Relaxed surfaces of SiNi2Zn3 (Fd-3m)

Miller indices refer to the conventional cell with roughly a = 10.7 Å. A slab's termination, or an adsorbate's site, needn't be the most stable one. Unless it was free, the lattice is the bulk crystal's, which may come from another functional.

A (111) slab with H added as an adsorbate (1 H, 32 Ni, 16 Si and 48 Zn atoms), relaxed in r2SCAN with the first 49 atoms held:
97
Lattice="7.4893 0 0 0 12.9719 0 0 0 26.2101" pbc="T T F"
Si 1.872 5.419 5.714
Zn 5.617 1.432 6.324
Zn 4.065 4.162 6.279
Zn 7.169 4.162 6.279
Zn 1.872 7.941 6.288
Zn 0.298 10.624 6.337
Zn 3.446 10.624 6.337
Zn 1.872 12.551 7.441
Zn 0.536 1.839 7.504
Zn 3.209 1.839 7.504
Ni 1.872 3.916 7.514
Zn 5.617 6.031 7.546
Ni 0.58 6.163 7.525
Ni 3.164 6.163 7.525
Zn 4.308 8.345 7.499
Zn 6.926 8.345 7.499
Ni 5.617 10.441 7.522
Ni 4.353 12.617 7.508
Ni 6.881 12.617 7.508
Ni 5.617 3.266 7.945
Ni 1.872 9.713 7.978
Si 5.617 1.059 8.838
Si 0.008 4.33 8.842
Si 3.737 4.33 8.842
Si 1.872 7.562 8.853
Si 3.762 10.829 8.852
Si 7.472 10.829 8.852
Ni 1.872 5.406 9.637
Ni 5.617 11.895 9.649
Zn 0.494 0.284 9.893
Zn 3.251 0.284 9.893
Zn 1.872 2.689 9.894
Zn 4.229 6.771 9.906
Zn 7.005 6.771 9.906
Zn 5.617 9.16 9.905
Ni 4.331 2.492 10.078
Ni 6.903 2.492 10.078
Ni 5.617 4.73 10.098
Ni 0.579 8.996 10.096
Ni 3.166 8.996 10.096
Ni 1.872 11.223 10.082
Zn 5.617 0.54 11.486
Zn 0.471 4.6 11.481
Zn 3.274 4.6 11.481
Zn 1.872 7.017 11.489
Zn 4.221 11.078 11.495
Zn 7.013 11.078 11.495
Si 5.617 3.237 11.851
Si 1.872 9.735 11.859
Zn 0.477 1.895 12.214
Zn 3.268 1.895 12.214
Zn 5.617 5.954 12.229
Zn 4.216 8.369 12.238
Zn 7.019 8.369 12.238
Zn 1.872 12.431 12.222
Ni 5.617 1.749 13.621
Ni 4.322 3.979 13.607
Ni 6.912 3.979 13.607
Ni 1.872 8.239 13.607
Ni 0.583 10.479 13.625
Ni 3.162 10.479 13.625
Zn 1.872 3.818 13.803
Zn 0.482 6.204 13.84
Zn 3.262 6.204 13.84
Zn 5.617 10.277 13.847
Zn 4.242 12.688 13.815
Zn 6.992 12.688 13.815
Ni 1.872 1.076 14.055
Ni 5.617 7.559 14.095
Si 0.021 2.142 14.848
Si 3.724 2.142 14.848
Si 5.617 5.411 14.863
Si 3.76 8.636 14.869
Si 7.474 8.636 14.869
Si 1.872 11.918 14.86
Ni 5.617 3.246 15.71
Ni 1.872 9.717 15.73
Ni 0.609 0.357 16.198
Ni 3.136 0.357 16.198
Ni 1.872 2.533 16.179
Zn 0.563 4.622 16.219
Zn 3.181 4.622 16.219
Ni 4.328 6.806 16.25
Ni 6.906 6.806 16.25
Zn 1.872 6.935 16.178
Zn 4.285 11.141 16.21
Zn 6.949 11.141 16.21
Zn 5.617 0.432 16.263
Ni 5.617 9.059 16.259
Zn 4.04 2.356 17.361
Zn 7.194 2.356 17.361
Zn 5.617 4.987 17.399
Zn 0.355 8.825 17.399
Zn 3.39 8.825 17.399
Zn 1.872 11.542 17.365
Si 5.617 7.557 17.982
H 5.617 7.532 19.474

A (111) slab with H added as an adsorbate (1 H, 32 Ni, 16 Si and 48 Zn atoms), relaxed in r2SCAN with the first 49 atoms held:
97
Lattice="7.4893 0 0 0 12.9719 0 0 0 26.2101" pbc="T T F"
Si 1.872 5.419 5.714
Zn 5.617 1.432 6.324
Zn 4.065 4.162 6.279
Zn 7.169 4.162 6.279
Zn 1.872 7.941 6.288
Zn 0.298 10.624 6.337
Zn 3.446 10.624 6.337
Zn 1.872 12.551 7.441
Zn 0.536 1.839 7.504
Zn 3.209 1.839 7.504
Ni 1.872 3.916 7.514
Zn 5.617 6.031 7.546
Ni 0.58 6.163 7.525
Ni 3.164 6.163 7.525
Zn 4.308 8.345 7.499
Zn 6.926 8.345 7.499
Ni 5.617 10.441 7.522
Ni 4.353 12.617 7.508
Ni 6.881 12.617 7.508
Ni 5.617 3.266 7.945
Ni 1.872 9.713 7.978
Si 5.617 1.059 8.838
Si 0.008 4.33 8.842
Si 3.737 4.33 8.842
Si 1.872 7.562 8.853
Si 3.762 10.829 8.852
Si 7.472 10.829 8.852
Ni 1.872 5.406 9.637
Ni 5.617 11.895 9.649
Zn 0.494 0.284 9.893
Zn 3.251 0.284 9.893
Zn 1.872 2.689 9.894
Zn 4.229 6.771 9.906
Zn 7.005 6.771 9.906
Zn 5.617 9.16 9.905
Ni 4.331 2.492 10.078
Ni 6.903 2.492 10.078
Ni 5.617 4.73 10.098
Ni 0.579 8.996 10.096
Ni 3.166 8.996 10.096
Ni 1.872 11.223 10.082
Zn 5.617 0.54 11.486
Zn 0.471 4.6 11.481
Zn 3.274 4.6 11.481
Zn 1.872 7.017 11.489
Zn 4.221 11.078 11.495
Zn 7.013 11.078 11.495
Si 5.617 3.237 11.851
Si 1.872 9.735 11.859
Zn 0.47 1.885 12.23
Zn 3.275 1.885 12.23
Zn 5.617 5.953 12.217
Zn 4.219 8.376 12.227
Zn 7.015 8.376 12.227
Zn 1.872 12.428 12.238
Ni 5.617 1.747 13.627
Ni 4.316 3.973 13.599
Ni 6.918 3.973 13.599
Ni 1.872 8.234 13.598
Ni 0.585 10.477 13.629
Ni 3.16 10.477 13.629
Zn 1.872 3.782 13.825
Zn 0.496 6.187 13.805
Zn 3.249 6.187 13.805
Zn 5.617 10.308 13.837
Zn 4.24 12.691 13.864
Zn 6.994 12.691 13.864
Ni 1.872 1.068 14.081
Ni 5.617 7.561 14.067
Si 5.617 5.412 14.84
Si 0.019 2.135 14.877
Si 3.726 2.135 14.877
Si 3.755 8.63 14.855
Si 7.479 8.63 14.855
Si 1.872 11.904 14.896
Ni 5.617 3.282 15.675
Ni 1.872 9.67 15.733
Zn 0.564 4.613 16.218
Zn 3.18 4.613 16.218
Ni 4.321 6.798 16.174
Ni 6.913 6.798 16.174
Zn 1.872 6.932 16.158
Ni 5.617 9.043 16.196
Zn 4.272 11.115 16.204
Zn 6.962 11.115 16.204
Ni 0.607 0.342 16.29
Ni 3.138 0.342 16.29
Ni 1.872 2.52 16.271
Zn 5.617 0.379 16.369
H 1.872 1.073 17.142
Zn 4.143 2.379 17.374
Zn 7.091 2.379 17.374
Zn 5.617 5.014 17.414
Zn 0.316 8.808 17.419
Zn 3.428 8.808 17.419
Zn 1.872 11.416 17.394
Si 5.617 7.522 17.982

A (111) slab with S added as an adsorbate (32 Ni, 1 S, 16 Si and 48 Zn atoms), relaxed in r2SCAN with the first 49 atoms held:
97
Lattice="7.4893 0 0 0 12.9719 0 0 0 26.2101" pbc="T T F"
Si 1.872 5.419 5.714
Zn 5.617 1.432 6.324
Zn 4.065 4.162 6.279
Zn 7.169 4.162 6.279
Zn 1.872 7.941 6.288
Zn 0.298 10.624 6.337
Zn 3.446 10.624 6.337
Zn 1.872 12.551 7.441
Zn 0.536 1.839 7.504
Zn 3.209 1.839 7.504
Ni 1.872 3.916 7.514
Zn 5.617 6.031 7.546
Ni 0.58 6.163 7.525
Ni 3.164 6.163 7.525
Zn 4.308 8.345 7.499
Zn 6.926 8.345 7.499
Ni 5.617 10.441 7.522
Ni 4.353 12.617 7.508
Ni 6.881 12.617 7.508
Ni 5.617 3.266 7.945
Ni 1.872 9.713 7.978
Si 5.617 1.059 8.838
Si 0.008 4.33 8.842
Si 3.737 4.33 8.842
Si 1.872 7.562 8.853
Si 3.762 10.829 8.852
Si 7.472 10.829 8.852
Ni 1.872 5.406 9.637
Ni 5.617 11.895 9.649
Zn 0.494 0.284 9.893
Zn 3.251 0.284 9.893
Zn 1.872 2.689 9.894
Zn 4.229 6.771 9.906
Zn 7.005 6.771 9.906
Zn 5.617 9.16 9.905
Ni 4.331 2.492 10.078
Ni 6.903 2.492 10.078
Ni 5.617 4.73 10.098
Ni 0.579 8.996 10.096
Ni 3.166 8.996 10.096
Ni 1.872 11.223 10.082
Zn 5.617 0.54 11.486
Zn 0.471 4.6 11.481
Zn 3.274 4.6 11.481
Zn 1.872 7.017 11.489
Zn 4.221 11.078 11.495
Zn 7.013 11.078 11.495
Si 5.617 3.237 11.851
Si 1.872 9.735 11.859
Zn 0.464 1.906 12.228
Zn 3.281 1.906 12.228
Zn 5.617 5.935 12.235
Zn 4.226 8.365 12.224
Zn 7.008 8.365 12.224
Zn 1.872 12.451 12.212
Ni 4.339 3.978 13.644
Ni 6.895 3.978 13.644
Ni 1.872 8.242 13.593
Ni 0.581 10.473 13.619
Ni 3.163 10.473 13.619
Ni 5.617 1.76 13.651
Zn 1.872 3.788 13.758
Zn 0.474 6.21 13.799
Zn 3.271 6.21 13.799
Zn 5.617 10.29 13.788
Zn 4.212 12.705 13.764
Zn 7.022 12.705 13.764
Ni 1.872 1.103 14.053
Ni 5.617 7.534 14.074
Si 1.872 11.908 14.836
Si 3.75 2.157 14.928
Si 7.484 2.157 14.928
Si 5.617 5.397 14.945
Si 3.747 8.629 14.853
Si 7.487 8.629 14.853
Ni 1.872 9.691 15.741
Ni 5.617 3.257 15.807
Zn 5.617 0.427 16.107
Ni 1.872 2.556 16.144
Zn 0.567 4.655 16.115
Zn 3.178 4.655 16.115
Ni 5.617 9.097 16.126
Ni 0.614 0.328 16.154
Ni 3.13 0.328 16.154
Ni 4.328 6.842 16.209
Ni 6.906 6.842 16.209
Zn 1.872 6.969 16.186
Zn 4.28 11.145 16.175
Zn 6.954 11.145 16.175
Zn 0.319 8.874 17.43
Zn 3.426 8.874 17.43
Zn 1.872 11.519 17.364
Zn 3.75 2.184 17.554
Zn 7.484 2.184 17.554
Zn 5.617 5.297 17.611
Si 5.617 7.754 18.012
S 5.617 3.185 18.423

A (111) slab with S added as an adsorbate (32 Ni, 1 S, 16 Si and 48 Zn atoms), relaxed in r2SCAN with the first 49 atoms held:
97
Lattice="7.4893 0 0 0 12.9719 0 0 0 26.2101" pbc="T T F"
Si 1.872 5.419 5.714
Zn 5.617 1.432 6.324
Zn 4.065 4.162 6.279
Zn 7.169 4.162 6.279
Zn 1.872 7.941 6.288
Zn 0.298 10.624 6.337
Zn 3.446 10.624 6.337
Zn 1.872 12.551 7.441
Zn 0.536 1.839 7.504
Zn 3.209 1.839 7.504
Ni 1.872 3.916 7.514
Zn 5.617 6.031 7.546
Ni 0.58 6.163 7.525
Ni 3.164 6.163 7.525
Zn 4.308 8.345 7.499
Zn 6.926 8.345 7.499
Ni 5.617 10.441 7.522
Ni 4.353 12.617 7.508
Ni 6.881 12.617 7.508
Ni 5.617 3.266 7.945
Ni 1.872 9.713 7.978
Si 5.617 1.059 8.838
Si 0.008 4.33 8.842
Si 3.737 4.33 8.842
Si 1.872 7.562 8.853
Si 3.762 10.829 8.852
Si 7.472 10.829 8.852
Ni 1.872 5.406 9.637
Ni 5.617 11.895 9.649
Zn 0.494 0.284 9.893
Zn 3.251 0.284 9.893
Zn 1.872 2.689 9.894
Zn 4.229 6.771 9.906
Zn 7.005 6.771 9.906
Zn 5.617 9.16 9.905
Ni 4.331 2.492 10.078
Ni 6.903 2.492 10.078
Ni 5.617 4.73 10.098
Ni 0.579 8.996 10.096
Ni 3.166 8.996 10.096
Ni 1.872 11.223 10.082
Zn 5.617 0.54 11.486
Zn 0.471 4.6 11.481
Zn 3.274 4.6 11.481
Zn 1.872 7.017 11.489
Zn 4.221 11.078 11.495
Zn 7.013 11.078 11.495
Si 5.617 3.237 11.851
Si 1.872 9.735 11.859
Zn 0.486 1.883 12.209
Zn 3.259 1.883 12.209
Zn 5.617 5.964 12.216
Zn 4.203 8.377 12.241
Zn 7.031 8.377 12.241
Zn 1.872 12.408 12.238
Ni 5.617 1.751 13.611
Ni 4.321 3.976 13.6
Ni 6.913 3.976 13.6
Ni 1.872 8.257 13.643
Ni 0.592 10.475 13.651
Ni 3.153 10.475 13.651
Zn 1.872 3.806 13.79
Zn 0.467 6.213 13.775
Zn 3.278 6.213 13.775
Zn 5.617 10.243 13.786
Zn 4.234 12.69 13.795
Zn 7 12.69 13.795
Ni 1.872 1.045 14.056
Ni 5.617 7.575 14.069
Si 0.023 2.143 14.831
Si 3.722 2.143 14.831
Si 5.617 5.404 14.852
Si 0.001 8.65 14.93
Si 3.744 8.65 14.93
Si 1.872 11.883 14.951
Ni 5.617 3.246 15.703
Ni 1.872 9.709 15.819
Zn 1.872 6.914 16.065
Zn 4.296 11.126 16.113
Zn 6.938 11.126 16.113
Ni 0.586 0.363 16.172
Ni 3.159 0.363 16.172
Ni 1.872 2.529 16.162
Zn 0.563 4.609 16.189
Zn 3.182 4.609 16.189
Ni 4.315 6.784 16.16
Ni 6.919 6.784 16.16
Ni 5.617 9.018 16.212
Zn 5.617 0.412 16.288
Zn 4.049 2.346 17.355
Zn 7.185 2.346 17.355
Zn 5.617 4.95 17.421
Zn 0.121 8.694 17.594
Zn 3.623 8.694 17.594
Zn 1.872 11.86 17.559
Si 5.617 7.336 18.035
S 1.872 9.779 18.526

A (111) slab (32 Ni, 16 Si and 48 Zn atoms), relaxed in r2SCAN with the first 49 atoms held:
96
Lattice="7.4893 0 0 0 12.9719 0 0 0 26.2101" pbc="T T F"
Si 1.872 5.419 5.714
Zn 5.617 1.432 6.324
Zn 4.065 4.162 6.279
Zn 7.169 4.162 6.279
Zn 1.872 7.941 6.288
Zn 0.298 10.624 6.337
Zn 3.446 10.624 6.337
Zn 1.872 12.551 7.441
Zn 0.536 1.839 7.504
Zn 3.209 1.839 7.504
Ni 1.872 3.916 7.514
Zn 5.617 6.031 7.546
Ni 0.58 6.163 7.525
Ni 3.164 6.163 7.525
Zn 4.308 8.345 7.499
Zn 6.926 8.345 7.499
Ni 5.617 10.441 7.522
Ni 4.353 12.617 7.508
Ni 6.881 12.617 7.508
Ni 5.617 3.266 7.945
Ni 1.872 9.713 7.978
Si 5.617 1.059 8.838
Si 0.008 4.33 8.842
Si 3.737 4.33 8.842
Si 1.872 7.562 8.853
Si 3.762 10.829 8.852
Si 7.472 10.829 8.852
Ni 1.872 5.406 9.637
Ni 5.617 11.895 9.649
Zn 0.494 0.284 9.893
Zn 3.251 0.284 9.893
Zn 1.872 2.689 9.894
Zn 4.229 6.771 9.906
Zn 7.005 6.771 9.906
Zn 5.617 9.16 9.905
Ni 4.331 2.492 10.078
Ni 6.903 2.492 10.078
Ni 5.617 4.73 10.098
Ni 0.579 8.996 10.096
Ni 3.166 8.996 10.096
Ni 1.872 11.223 10.082
Zn 5.617 0.54 11.486
Zn 0.471 4.6 11.481
Zn 3.274 4.6 11.481
Zn 1.872 7.017 11.489
Zn 4.221 11.078 11.495
Zn 7.013 11.078 11.495
Si 5.617 3.237 11.851
Si 1.872 9.735 11.859
Zn 0.476 1.893 12.216
Zn 3.269 1.893 12.216
Zn 5.617 5.955 12.22
Zn 4.218 8.374 12.229
Zn 7.016 8.374 12.229
Zn 1.872 12.43 12.225
Ni 5.617 1.748 13.626
Ni 4.323 3.976 13.613
Ni 6.911 3.976 13.613
Ni 1.872 8.243 13.611
Ni 0.586 10.48 13.631
Ni 3.159 10.48 13.631
Zn 1.872 3.81 13.801
Zn 0.483 6.203 13.803
Zn 3.261 6.203 13.803
Zn 5.617 10.283 13.823
Zn 4.239 12.688 13.819
Zn 6.995 12.688 13.819
Ni 1.872 1.073 14.063
Ni 5.617 7.56 14.075
Si 0.017 2.139 14.855
Si 3.728 2.139 14.855
Si 5.617 5.406 14.86
Si 3.753 8.641 14.867
Si 7.481 8.641 14.867
Si 1.872 11.912 14.873
Ni 5.617 3.253 15.734
Ni 1.872 9.704 15.761
Ni 0.609 0.354 16.204
Ni 3.136 0.354 16.204
Ni 1.872 2.537 16.176
Zn 0.563 4.626 16.21
Zn 3.181 4.626 16.21
Ni 4.323 6.807 16.185
Ni 6.911 6.807 16.185
Zn 1.872 6.943 16.166
Ni 5.617 9.056 16.198
Zn 4.282 11.135 16.211
Zn 6.952 11.135 16.211
Zn 5.617 0.43 16.269
Zn 4.036 2.356 17.374
Zn 7.198 2.356 17.374
Zn 5.617 5.025 17.423
Zn 0.319 8.815 17.43
Zn 3.426 8.815 17.43
Zn 1.872 11.536 17.387
Si 5.617 7.544 17.991
